Relaxed structures: I-42d AgGaS2(103) on I-42d AgGaSe2(103)

1 cell of AgGaS2(103) on 1 of AgGaSe2(103), with [010] along [010]; the film is strained by +4.8% and +4.3% in the plane and −5.0% along its normal. The learned potential PET-MAD placed the film on the substrate, for up to three pairs of terminations. DFT then relaxed up to 6 Å on each side of the interface, with the rest of the substrate held and the rest of the film rigid, and the same atoms of each slab alone.

The interface (32 Ag, 32 Ga, 32 S and 32 Se atoms), relaxed in r2SCAN+rVV10:
128
Lattice="5.9815 0 0 -2.9908 10.5121 0 0 0 60.48" pbc="T T F"
Se 1.321 9.375 6.676
Se 1.676 5.688 7.738
Ga 2.454 7.963 7.987
Se 1.501 1.928 8.805
Ag 0.335 10.357 8.825
Ga 2.653 3.962 8.997
Se -1.708 8.417 9.466
Ag 0.046 6.455 9.708
Se 4.632 4.233 10.233
Ga 0.023 2.232 10.669
Se 4.624 0.317 11.069
Ga 3.011 8.865 11.455
Se 1.475 7.037 11.901
Ag 2.985 4.894 12.2
Se 1.311 2.894 12.625
Ag 2.991 0.905 13.014
Se -1.495 9.27 13.308
Ga 0 7.437 13.794
Se -1.311 5.447 14.183
Ga 0 3.457 14.573
Se 4.486 1.624 15.058
Ag 2.991 9.989 15.352
Se 1.311 8 15.742
Ag 2.991 6.01 16.131
Se 1.495 3.863 16.425
Ga 2.991 2.03 16.91
Se 1.679 0.04 17.3
Ga 0 8.562 17.69
Se -1.495 6.73 18.175
Ag 0 4.583 18.469
Se 4.302 2.593 18.858
Ag 0 0.603 19.248
Se 1.495 8.968 19.542
Ga 2.991 7.135 20.027
Se 1.679 5.146 20.417
Ga 2.991 3.156 20.806
Se 1.495 1.323 21.292
Ag 0 9.688 21.586
Se -1.679 7.698 21.975
Ag 0 5.708 22.365
Se 4.486 3.561 22.659
Ga 0 1.729 23.144
Se 1.679 10.251 23.534
Ga 2.991 8.261 23.923
Se 1.495 6.428 24.409
Ag 2.991 4.281 24.702
Se 1.311 2.291 25.092
Ag 2.991 0.301 25.482
Se -1.495 8.667 25.775
Ga 0.009 6.848 26.26
Se -1.293 4.847 26.634
Ga 0.003 2.856 27.042
Se 4.497 1.014 27.499
Ag 3.068 9.426 27.871
Se 1.35 7.439 28.178
Ag 2.928 5.363 28.519
Se 1.454 3.251 28.931
Ga 3.008 1.456 29.337
Se -1.266 9.973 29.827
Ga 0.049 7.978 30.135
Se -1.494 6.16 30.512
Ag 0.054 4.119 31.083
Se 4.375 2.055 31.228
Ag 2.847 10.406 31.704
S 1.464 8.3 31.919
Ga 2.981 6.619 32.33
S 1.822 4.67 32.789
Ga 2.993 2.705 33.078
S 1.506 0.981 33.438
Ag -0.088 9.366 33.792
S -1.677 7.325 34.06
Ag -0.181 5.241 34.365
S 4.477 3.096 34.783
Ga 0.009 1.389 35.116
S 1.814 9.951 35.462
Ga 3.011 8.009 35.828
S 1.499 6.292 36.173
Ag 2.867 4.176 36.634
S 1.317 2.101 36.85
Ag 2.902 0.101 37.128
S -1.452 8.444 37.49
Ga 0.01 6.683 37.87
S -1.166 4.713 38.246
Ga 0.007 2.741 38.614
S 4.527 0.978 38.991
Ag 2.913 9.332 39.354
S 1.32 7.294 39.64
Ag 2.902 5.257 39.928
S 1.539 3.087 40.291
Ga 3 1.326 40.671
S -1.166 9.868 41.047
Ga 0.007 7.897 41.415
S -1.454 6.134 41.791
Ag -0.078 3.975 42.155
S 4.311 1.938 42.441
Ag 2.902 10.412 42.729
S 1.539 8.243 43.091
Ga 3 6.482 43.471
S 1.824 4.512 43.848
Ga 2.998 2.54 44.215
S 1.537 0.777 44.592
Ag -0.078 9.131 44.955
S -1.671 7.093 45.241
Ag -0.089 5.056 45.529
S 4.53 2.886 45.892
Ga 0.01 1.125 46.272
S 1.825 9.667 46.648
Ga 2.998 7.695 47.016
S 1.537 5.932 47.393
Ag 2.913 3.774 47.756
S 1.32 1.736 48.042
Ag -0.089 10.211 48.33
S -1.452 8.042 48.692
Ga 0.038 6.31 49.061
S -1.178 4.399 49.445
Ga 0.055 2.469 49.807
S 4.462 0.805 50.1
Ag 2.766 9.137 50.444
S 1.299 7.042 50.859
Ag 2.968 4.957 51.328
S 1.483 2.861 51.551
Ga 3.086 1.189 51.917
S -1.152 9.667 52.082
Ga -0.477 7.508 52.165
Ag -0.794 3.729 52.947
Ag -0.045 0.203 53.122
S -1.619 6.05 53.239
S 4.155 1.616 53.804

The strained slab of I-42d AgGaS2(103) alone (16 Ag, 16 Ga and 32 S atoms), relaxed in r2SCAN+rVV10:
64
Lattice="5.9815 0 0 -2.9908 10.5121 0 0 0 35.84" pbc="T T F"
S 1.023 8.006 6.856
S 1.712 4.57 7.753
Ga 2.339 6.765 7.946
S 1.61 0.982 8.614
Ag 0.271 9.487 8.636
Ga 2.702 2.91 8.807
S -1.825 7.333 9.15
Ag -0.115 5.448 9.429
S 4.638 3.156 9.858
Ga 0.057 1.307 10.26
S 1.811 9.958 10.677
Ga 3.033 8.013 10.997
S 1.514 6.287 11.374
Ag 2.941 4.141 11.724
S 1.314 2.11 12.02
Ag 2.902 0.101 12.312
S -1.452 8.444 12.674
Ga 0.01 6.683 13.054
S -1.166 4.713 13.431
Ga 0.007 2.741 13.798
S 4.527 0.978 14.175
Ag 2.913 9.332 14.539
S 1.32 7.294 14.824
Ag 2.902 5.257 15.113
S 1.539 3.087 15.475
Ga 3 1.326 15.855
S -1.166 9.868 16.231
Ga 0.007 7.897 16.599
S -1.454 6.134 16.976
Ag -0.078 3.975 17.339
S 4.311 1.938 17.625
Ag 2.902 10.412 17.913
S 1.539 8.243 18.275
Ga 3 6.482 18.655
S 1.824 4.512 19.032
Ga 2.998 2.54 19.399
S 1.537 0.777 19.776
Ag -0.078 9.131 20.139
S -1.671 7.093 20.425
Ag -0.089 5.056 20.713
S 4.53 2.886 21.076
Ga 0.01 1.125 21.456
S 1.825 9.667 21.832
Ga 2.998 7.695 22.2
S 1.537 5.932 22.577
Ag 2.913 3.774 22.94
S 1.32 1.736 23.226
Ag -0.089 10.211 23.514
S -1.452 8.042 23.876
Ga 0.038 6.31 24.245
S -1.178 4.399 24.629
Ga 0.055 2.469 24.991
S 4.462 0.805 25.284
Ag 2.766 9.137 25.628
S 1.299 7.042 26.043
Ag 2.968 4.957 26.512
S 1.483 2.861 26.735
Ga 3.086 1.189 27.101
Ga -0.477 7.508 27.349
S -1.152 9.667 27.266
Ag -0.794 3.729 28.131
Ag -0.045 0.203 28.306
S -1.619 6.05 28.423
S 4.155 1.616 28.988

The interface (32 Ag, 32 Ga, 32 S and 32 Se atoms), relaxed in r2SCAN+rVV10:
128
Lattice="5.9815 0 0 -2.9908 10.5121 0 0 0 60.48" pbc="T T F"
Se -2.026 8.369 6.747
Se 4.456 4.086 7.215
Ag -0.163 9.803 7.497
Ag -0.578 6.463 7.812
Ga -0.436 2.608 8.55
Se 4.719 0.373 8.71
Ga 3.057 8.787 8.872
Ag 3.279 4.878 9.43
Se 1.507 6.953 9.383
Se 1.344 2.982 10.083
Ag 2.841 0.858 10.555
Se -1.526 9.169 10.826
Ga 0.045 7.377 11.255
Se -1.341 5.42 11.644
Ga 0 3.457 12.05
Se 4.486 1.624 12.535
Ag 2.991 9.989 12.829
Se 1.311 8 13.219
Ag 2.991 6.01 13.608
Se 1.495 3.863 13.902
Ga 2.991 2.03 14.387
Se 1.679 0.04 14.777
Ga 0 8.562 15.167
Se -1.495 6.73 15.652
Ag 0 4.583 15.946
Se 4.302 2.593 16.335
Ag 0 0.603 16.725
Se 1.495 8.968 17.019
Ga 2.991 7.135 17.504
Se 1.679 5.146 17.894
Ga 2.991 3.156 18.283
Se 1.495 1.323 18.769
Ag 0 9.688 19.063
Se -1.679 7.698 19.452
Ag 0 5.708 19.842
Se 4.486 3.561 20.136
Ga 0 1.729 20.621
Se 1.679 10.251 21.011
Ga 2.991 8.261 21.4
Se 1.495 6.428 21.886
Ag 2.991 4.281 22.179
Se 1.311 2.291 22.569
Ag 2.991 0.301 22.959
Se -1.495 8.667 23.252
Ga 0 6.834 23.738
Se -1.311 4.844 24.127
Ga 0 2.854 24.517
Se 4.486 1.021 25.002
Ag 2.991 9.387 25.296
Se 1.316 7.398 25.685
Ag 2.975 5.395 26.066
Se 1.484 3.257 26.377
Ga 2.994 1.439 26.847
Se -1.29 9.947 27.225
Ga 0.004 7.953 27.634
Se -1.499 6.123 28.096
Ag 0.076 4.038 28.473
Se 4.34 2.041 28.751
Ag 2.899 10.458 29.085
Se 1.444 8.343 29.533
Ga 3.014 6.56 29.954
Se 1.721 4.567 30.43
Ga 3.032 2.56 30.704
Se 1.502 0.726 31.063
Ag -0.045 9.114 31.655
S -1.698 7.154 31.776
Ag -0.249 5.087 32.206
S 4.462 2.9 32.465
Ga -0.018 1.199 32.856
S 1.811 9.751 33.276
Ga 2.992 7.793 33.557
S 1.496 6.071 33.931
Ag 2.882 3.955 34.34
S 1.309 1.897 34.586
Ag -0.155 10.343 34.893
S -1.497 8.184 35.248
Ga 0.008 6.479 35.622
S -1.178 4.529 35.981
Ga 0.011 2.585 36.343
S 4.508 0.869 36.714
Ag 2.893 9.223 37.078
S 1.301 7.185 37.364
Ag 2.882 5.147 37.652
S 1.519 2.978 38.014
Ga 2.981 1.217 38.394
S -1.186 9.759 38.77
Ga -0.012 7.787 39.138
S -1.474 6.024 39.515
Ag -0.098 3.866 39.878
S 4.292 1.828 40.164
Ag 2.883 10.303 40.452
S 1.519 8.133 40.814
Ga 2.981 6.372 41.194
S 1.805 4.402 41.571
Ga 2.979 2.43 41.939
S 1.517 0.667 42.315
Ag -0.098 9.021 42.679
S -1.69 6.984 42.964
Ag -0.108 4.946 43.253
S 4.51 2.777 43.615
Ga -0.01 1.016 43.995
S 1.805 9.558 44.371
Ga 2.979 7.586 44.739
S 1.517 5.823 45.116
Ag 2.893 3.664 45.479
S 1.301 1.627 45.765
Ag -0.108 10.102 46.053
S -1.471 7.932 46.415
Ga -0.01 6.171 46.796
S -1.186 4.201 47.172
Ga -0.012 2.229 47.54
S 4.508 0.466 47.916
Ag 2.893 8.82 48.28
S 1.311 6.812 48.558
Ag 2.897 4.788 48.86
S 1.5 2.63 49.217
Ga 3.015 0.894 49.601
S -1.192 9.452 49.918
Ga 0.051 7.586 50.332
S -1.335 5.728 50.73
Ag -0.095 3.434 51.173
S 4.131 1.583 51.448
Ga 2.706 5.991 51.772
S 1.616 7.918 51.958
Ag -2.688 9.932 51.963
Ga 2.328 2.178 52.657
S 1.708 4.361 52.869
S 0.988 0.952 53.733

The strained slab of I-42d AgGaS2(103) alone (16 Ag, 16 Ga and 32 S atoms), relaxed in r2SCAN+rVV10:
64
Lattice="5.9815 0 0 -2.9908 10.5121 0 0 0 35.84" pbc="T T F"
S -1.855 7.295 6.858
S 4.331 2.844 7.426
Ag -0.068 8.698 7.542
Ag -0.854 5.17 7.697
Ga 5.483 1.392 8.495
S 1.812 9.746 8.586
Ga 3.062 7.717 8.749
S 1.453 6.049 9.101
Ag 2.941 3.951 9.333
S 1.275 1.871 9.799
Ag -0.259 10.287 10.218
S -1.542 8.104 10.562
Ga 0.034 6.441 10.852
S -1.2 4.513 11.22
Ga 0.016 2.602 11.598
S 4.508 0.869 11.963
Ag 2.893 9.223 12.326
S 1.301 7.185 12.612
Ag 2.882 5.147 12.901
S 1.519 2.978 13.263
Ga 2.981 1.217 13.643
S -1.186 9.759 14.019
Ga -0.012 7.787 14.387
S -1.474 6.024 14.764
Ag -0.098 3.866 15.127
S 4.292 1.828 15.413
Ag 2.883 10.303 15.701
S 1.519 8.133 16.063
Ga 2.981 6.372 16.443
S 1.805 4.402 16.82
Ga 2.979 2.43 17.187
S 1.517 0.667 17.564
Ag -0.098 9.021 17.927
S -1.69 6.984 18.213
Ag -0.108 4.946 18.502
S 4.51 2.777 18.864
Ga -0.01 1.016 19.244
S 1.805 9.558 19.62
Ga 2.979 7.586 19.988
S 1.517 5.823 20.365
Ag 2.893 3.664 20.728
S 1.301 1.627 21.014
Ag -0.108 10.102 21.302
S -1.471 7.932 21.664
Ga -0.01 6.171 22.044
S -1.186 4.201 22.421
Ga -0.012 2.229 22.788
S 4.508 0.466 23.165
Ag 2.893 8.82 23.529
S 1.311 6.812 23.807
Ag 2.897 4.788 24.109
S 1.5 2.63 24.466
Ga 3.015 0.894 24.85
S -1.192 9.452 25.167
Ga 0.051 7.586 25.581
S -1.335 5.728 25.979
Ag -0.095 3.434 26.422
S 4.131 1.583 26.697
Ga 2.706 5.991 27.021
S 1.616 7.918 27.206
Ag -2.688 9.932 27.212
Ga 2.328 2.178 27.905
S 1.708 4.361 28.118
S 0.988 0.952 28.982

The interface (32 Ag, 32 Ga, 32 S and 32 Se atoms), relaxed in r2SCAN+rVV10:
128
Lattice="5.9815 0 0 -2.9908 10.5121 0 0 0 60.48" pbc="T T F"
Se -2.026 8.369 6.888
Se 4.456 4.086 7.356
Ag -0.163 9.803 7.637
Ag -0.578 6.463 7.952
Ga -0.436 2.608 8.69
Se 4.719 0.373 8.85
Ga 3.057 8.787 9.012
Se 1.507 6.953 9.524
Ag 3.279 4.878 9.57
Se 1.344 2.982 10.223
Ag 2.841 0.858 10.695
Se -1.526 9.169 10.966
Ga 0.045 7.377 11.396
Se -1.341 5.42 11.785
Ga 0 3.457 12.19
Se 4.486 1.624 12.676
Ag 2.991 9.989 12.97
Se 1.311 8 13.359
Ag 2.991 6.01 13.749
Se 1.495 3.863 14.043
Ga 2.991 2.03 14.528
Se 1.679 0.04 14.918
Ga 0 8.562 15.307
Se -1.495 6.73 15.793
Ag 0 4.583 16.086
Se 4.302 2.593 16.476
Ag 0 0.603 16.866
Se 1.495 8.968 17.159
Ga 2.991 7.135 17.645
Se 1.679 5.146 18.034
Ga 2.991 3.156 18.424
Se 1.495 1.323 18.909
Ag 0 9.688 19.203
Se -1.679 7.698 19.593
Ag 0 5.708 19.982
Se 4.486 3.561 20.276
Ga 0 1.729 20.762
Se 1.679 10.251 21.151
Ga 2.991 8.261 21.541
Se 1.495 6.428 22.026
Ag 2.991 4.281 22.32
Se 1.311 2.291 22.709
Ag 2.991 0.301 23.099
Se -1.495 8.667 23.393
Ga 0 6.834 23.878
Se -1.311 4.844 24.268
Ga 0 2.854 24.658
Se 4.486 1.021 25.143
Ag 2.991 9.387 25.437
Se 1.293 7.433 25.828
Ag 2.875 5.384 26.088
Se 1.48 3.233 26.515
Ga 2.979 1.398 26.998
Se -1.309 9.929 27.397
Ga 0.048 7.969 27.845
Se -1.552 6.151 28.079
Ag -0.08 4.034 28.471
Se 4.293 2.026 28.93
Ag 2.908 10.437 29.326
Se 1.41 8.336 29.803
Ga 3.046 6.599 29.987
Se 1.587 4.595 30.433
Ga 2.937 2.554 30.848
Se 1.57 0.655 31.274
S -1.572 6.973 31.747
Ga -0.173 5.251 32.126
S 4.612 3.214 32.485
Ga 0.035 1.307 32.972
S 1.505 10.153 33.177
Ag 2.842 8.015 33.571
S 1.217 5.907 33.824
Ag 2.771 3.902 34.266
S 1.434 1.787 34.713
Ga 2.999 0.061 34.856
S -1.202 8.63 35.236
Ga -0.019 6.692 35.599
S 4.455 4.964 35.965
Ag -0.228 2.848 36.518
S 4.27 0.748 36.644
Ag 2.864 9.268 36.917
S 1.501 7.099 37.279
Ga 2.962 5.338 37.659
S 1.787 3.368 38.035
Ga 2.96 1.396 38.403
S -1.492 10.145 38.78
Ag -0.116 7.986 39.143
S 4.273 5.949 39.429
Ag -0.127 3.911 39.717
S 4.492 1.742 40.079
Ga 2.962 10.493 40.459
S 1.786 8.523 40.836
Ga 2.96 6.551 41.204
S 1.499 4.788 41.58
Ag 2.874 2.63 41.944
S 1.282 0.592 42.23
Ag -0.127 9.067 42.518
S -1.49 6.897 42.88
Ga -0.028 5.136 43.26
S 4.777 3.166 43.636
Ga -0.031 1.194 44.004
S 1.499 9.944 44.381
Ag 2.875 7.785 44.744
S 1.282 5.747 45.03
Ag 2.864 3.71 45.318
S 1.501 1.541 45.68
Ga -0.028 10.292 46.061
S -1.204 8.322 46.437
Ga -0.031 6.35 46.804
S 4.489 4.587 47.181
Ag -0.116 2.428 47.545
S 4.273 0.391 47.831
Ag 2.864 8.865 48.119
S 1.501 6.696 48.481
Ga 2.991 4.964 48.85
S 1.775 3.053 49.233
Ga 3.008 1.123 49.596
S -1.557 9.972 49.888
Ag -0.263 7.791 50.233
S 4.252 5.696 50.648
Ag -0.061 3.611 51.116
S 4.436 1.515 51.339
Ga -2.933 10.356 51.706
S 1.801 8.322 51.871
Ga 2.476 6.162 51.954
Ag 2.159 2.383 52.736
Ag -0.083 9.37 52.911
S 1.334 4.705 53.027
S 1.127 0.271 53.593
